Relaxed surfaces of GeFe2Co (F-43m)

Miller indices refer to the conventional cell with roughly a = 5.7 Å. A slab's termination, or an adsorbate's site, needn't be the most stable one. Unless it was free, the lattice is the bulk crystal's, which may come from another functional.

A (110) slab (5 Co, 10 Fe and 5 Ge atoms, net moment 33.1 μB), relaxed in r2SCAN:
20
Lattice="4.0246 0 0 0 5.6917 0 0 0 22.1893" pbc="T T F"
Fe 2.012 1.37 6.936
Ge 0 5.642 6.94
Fe 0 2.884 7.13
Co 2.012 4.269 7.127
Co 0 1.426 9.04
Fe 2.012 0.03 9.076
Ge 2.012 2.839 9.083
Fe 0 4.286 9.076
Ge 0 0.022 11.095
Fe 2.012 1.435 11.095
Fe 0 2.849 11.095
Co 2.012 4.275 11.095
Fe 2.012 0.03 13.113
Co 0 1.426 13.149
Ge 2.012 2.839 13.106
Fe 0 4.286 13.113
Fe 0 2.884 15.059
Co 2.012 4.269 15.062
Ge 0 5.642 15.249
Fe 2.012 1.37 15.253

A (110) slab with H added as an adsorbate (10 Co, 20 Fe, 10 Ge and 1 H atoms, net moment 65.4 μB), relaxed in r2SCAN with the first 24 atoms held:
41
Lattice="4.0246 5.6917 0 -4.0246 5.6917 0 0 0 22.1893" pbc="T T F"
Ge 0 5.642 5.69
Fe -2.012 7.062 5.686
Fe 2.012 7.062 5.686
Ge 0 11.334 5.69
Fe 0 2.884 5.88
Co -2.012 4.269 5.877
Co 2.012 4.269 5.877
Fe 0 8.575 5.88
Co 0 1.426 7.79
Fe 0 4.286 7.826
Fe -2.012 5.722 7.826
Fe 2.012 5.722 7.826
Co 0 7.117 7.79
Ge -2.012 8.53 7.833
Ge 2.012 8.53 7.833
Fe 0 9.977 7.826
Ge 0 0.022 9.845
Fe 0 2.849 9.845
Co -2.012 4.275 9.845
Co 2.012 4.275 9.845
Ge 0 5.714 9.845
Fe -2.012 7.127 9.845
Fe 2.012 7.127 9.845
Fe 0 8.541 9.845
Ge 2.006 2.845 11.831
Co -0.006 1.428 11.9
Fe -0.012 4.276 11.861
Fe -2.017 5.726 11.861
Fe 2.007 5.709 11.866
Co -0.005 7.12 11.9
Ge 2.013 8.531 11.855
Fe 0.001 9.972 11.859
Fe -0.003 2.86 13.847
Co 2.012 4.246 13.803
Co -2.017 4.284 13.802
Fe 0.027 8.571 13.813
Ge -0.005 5.636 13.973
Fe 2.007 7.045 13.978
Fe -2.009 7.084 14
Ge -0.006 11.328 13.978
H 1.6 2.918 14.823

A (110) slab with H added as an adsorbate (10 Co, 20 Fe, 10 Ge and 1 H atoms, net moment 65.3 μB), relaxed in r2SCAN with the first 24 atoms held:
41
Lattice="4.0246 5.6917 0 -4.0246 5.6917 0 0 0 22.1893" pbc="T T F"
Ge 0 5.642 5.69
Fe -2.012 7.062 5.686
Fe 2.012 7.062 5.686
Ge 0 11.334 5.69
Fe 0 2.884 5.88
Co -2.012 4.269 5.877
Co 2.012 4.269 5.877
Fe 0 8.575 5.88
Co 0 1.426 7.79
Fe 0 4.286 7.826
Fe -2.012 5.722 7.826
Fe 2.012 5.722 7.826
Co 0 7.117 7.79
Ge -2.012 8.53 7.833
Ge 2.012 8.53 7.833
Fe 0 9.977 7.826
Ge 0 0.022 9.845
Fe 0 2.849 9.845
Co -2.012 4.275 9.845
Co 2.012 4.275 9.845
Ge 0 5.714 9.845
Fe -2.012 7.127 9.845
Fe 2.012 7.127 9.845
Fe 0 8.541 9.845
Ge 2.012 2.845 11.83
Ge 2.012 8.53 11.85
Co 0.003 1.429 11.905
Fe -0.004 4.275 11.863
Fe -2.012 5.718 11.855
Fe 2.012 5.719 11.859
Co -0.003 7.121 11.905
Fe 0.004 9.967 11.863
Fe 0.006 2.871 13.845
Co -2.012 4.27 13.797
Co 2.012 4.274 13.785
Fe -0.006 8.563 13.845
Ge -0.003 5.636 13.978
Fe -2.012 7.066 13.976
Fe 2.012 7.052 13.975
Ge 0.003 11.328 13.978
H 2.012 2.919 14.814

A (110) slab with S added as an adsorbate (10 Co, 20 Fe, 10 Ge and 1 S atoms, net moment 65 μB), relaxed in r2SCAN with the first 24 atoms held:
41
Lattice="4.0246 5.6917 0 -4.0246 5.6917 0 0 0 22.1893" pbc="T T F"
Ge 0 5.642 5.69
Fe -2.012 7.062 5.686
Fe 2.012 7.062 5.686
Ge 0 11.334 5.69
Fe 0 2.884 5.88
Co -2.012 4.269 5.877
Co 2.012 4.269 5.877
Fe 0 8.575 5.88
Co 0 1.426 7.79
Fe 0 4.286 7.826
Fe -2.012 5.722 7.826
Fe 2.012 5.722 7.826
Co 0 7.117 7.79
Ge -2.012 8.53 7.833
Ge 2.012 8.53 7.833
Fe 0 9.977 7.826
Ge 0 0.022 9.845
Fe 0 2.849 9.845
Co -2.012 4.275 9.845
Co 2.012 4.275 9.845
Ge 0 5.714 9.845
Fe -2.012 7.127 9.845
Fe 2.012 7.127 9.845
Fe 0 8.541 9.845
Fe -2.014 5.714 11.841
Fe 2.011 5.714 11.82
Ge 2.011 8.534 11.828
Co -0.008 1.435 11.905
Fe -0.005 4.267 11.876
Co 0.005 7.128 11.908
Ge -2.014 8.531 11.865
Fe 0.002 9.959 11.877
Co -2.02 4.24 13.767
Co 2.005 4.378 13.79
Fe 0.034 2.842 13.913
Ge -0.013 5.64 13.943
Fe 2.002 7.105 13.914
Fe -0.046 8.538 13.916
Ge -0.004 11.336 13.944
Fe -2.018 6.98 13.999
S 2.006 2.945 15.457

A (110) slab (10 Co, 20 Fe and 10 Ge atoms, net moment 66.2 μB), relaxed in r2SCAN with the first 24 atoms held:
40
Lattice="4.0246 5.6917 0 -4.0246 5.6917 0 0 0 22.1893" pbc="T T F"
Ge 0 5.642 5.69
Fe -2.012 7.062 5.686
Fe 2.012 7.062 5.686
Ge 0 11.334 5.69
Fe 0 2.884 5.88
Co -2.012 4.269 5.877
Co 2.012 4.269 5.877
Fe 0 8.575 5.88
Co 0 1.426 7.79
Fe 0 4.286 7.826
Fe -2.012 5.722 7.826
Fe 2.012 5.722 7.826
Co 0 7.117 7.79
Ge -2.012 8.53 7.833
Ge 2.012 8.53 7.833
Fe 0 9.977 7.826
Ge 0 0.022 9.845
Fe 0 2.849 9.845
Co -2.012 4.275 9.845
Co 2.012 4.275 9.845
Ge 0 5.714 9.845
Fe -2.012 7.127 9.845
Fe 2.012 7.127 9.845
Fe 0 8.541 9.845
Co -0.002 1.425 11.896
Fe 0 4.285 11.856
Fe -2.012 5.724 11.868
Fe 2.012 5.721 11.866
Co 0.002 7.116 11.896
Ge -2.012 8.528 11.862
Ge 2.012 8.532 11.859
Fe 0 9.976 11.856
Fe -0.001 2.886 13.797
Co -2.012 4.269 13.818
Co 2.012 4.268 13.818
Fe 0.001 8.578 13.797
Ge 0.001 5.646 13.983
Fe -2.012 7.062 14.016
Fe 2.012 7.064 14.009
Ge -0.001 11.337 13.983
